Relaxed point defects in Zr4AlC2 (Cmcm)

Each is one defect in a periodic cell, named by the atoms that it adds and removes. Nearby atoms may have rearranged, and its site needn't be the most stable one. Unless it was free, the lattice is the bulk crystal's, which may come from another functional.

One interstitial P atom (Al10C20PZr40), relaxed in r2SCAN with the lattice free:
71
Lattice="8.5662 -5.7034 -0.061 17.1323 0 0 0 0.1282 12.1628" pbc="T T T"
C 5.177 -1.654 0.602
C 18.812 -1.654 0.602
C 8.576 -1.599 0.69
C 11.995 -1.623 0.701
C 15.413 -1.599 0.69
Zr 10.333 -3.108 1.228
Zr 13.656 -3.108 1.228
Zr 6.859 -3.018 1.208
Zr 17.13 -3.018 1.208
Zr 20.561 -3.002 1.2
P 11.995 -5.083 1.727
Al 18.849 -4.402 3.04
Al 22.272 -4.402 3.04
Zr 8.57 -0.897 2.953
Zr 11.995 -0.913 3.014
Zr 15.42 -0.897 2.953
Zr 1.705 -0.841 2.95
Zr 5.152 -0.841 2.95
Al 8.532 -4.356 3.101
Al 15.457 -4.356 3.101
Al 11.995 -4.134 3.617
Zr 20.561 -2.851 4.752
Zr 6.826 -2.837 4.768
Zr 17.163 -2.837 4.768
Zr 10.188 -2.771 4.87
Zr 13.802 -2.771 4.87
C 5.127 -1.426 5.315
C 8.511 -1.384 5.348
C 15.478 -1.384 5.348
C 18.862 -1.426 5.315
C 11.995 -1.397 5.37
Zr 8.576 -5.564 6.006
Zr 15.413 -5.564 6.006
Zr 18.84 -5.561 6.008
Zr 22.281 -5.561 6.008
Zr 11.995 -5.585 6.083
C 20.561 -4.03 6.744
C 6.848 -4.03 6.754
C 10.271 -4.013 6.783
C 13.718 -4.013 6.783
C 17.141 -4.03 6.754
Zr 5.141 -2.614 7.293
Zr 8.531 -2.592 7.333
Zr 11.995 -2.584 7.33
Zr 15.459 -2.592 7.333
Zr 18.848 -2.614 7.293
Zr 10.259 -4.656 9.02
Zr 13.73 -4.656 9.02
Zr 20.561 -4.688 9.049
Al 3.428 -1.174 9.017
Zr 17.13 -4.673 9.051
Zr 23.992 -4.673 9.051
Al 6.854 -1.157 9.098
Al 17.135 -1.157 9.098
Al 10.265 -1.15 9.086
Al 13.725 -1.15 9.086
Zr 5.149 -2.667 10.809
Zr 18.84 -2.667 10.809
Zr 8.581 -2.621 10.847
Zr 11.995 -2.597 10.812
Zr 15.409 -2.621 10.847
C 10.265 -4.06 11.289
C 13.724 -4.06 11.289
C 6.856 -4.062 11.37
C 17.133 -4.062 11.37
C 20.561 -4.067 11.367
Zr 3.428 0.012 11.729
Zr 6.885 0.082 12.075
Zr 17.104 0.082 12.075
Zr 10.284 0.067 12.15
Zr 13.706 0.067 12.15
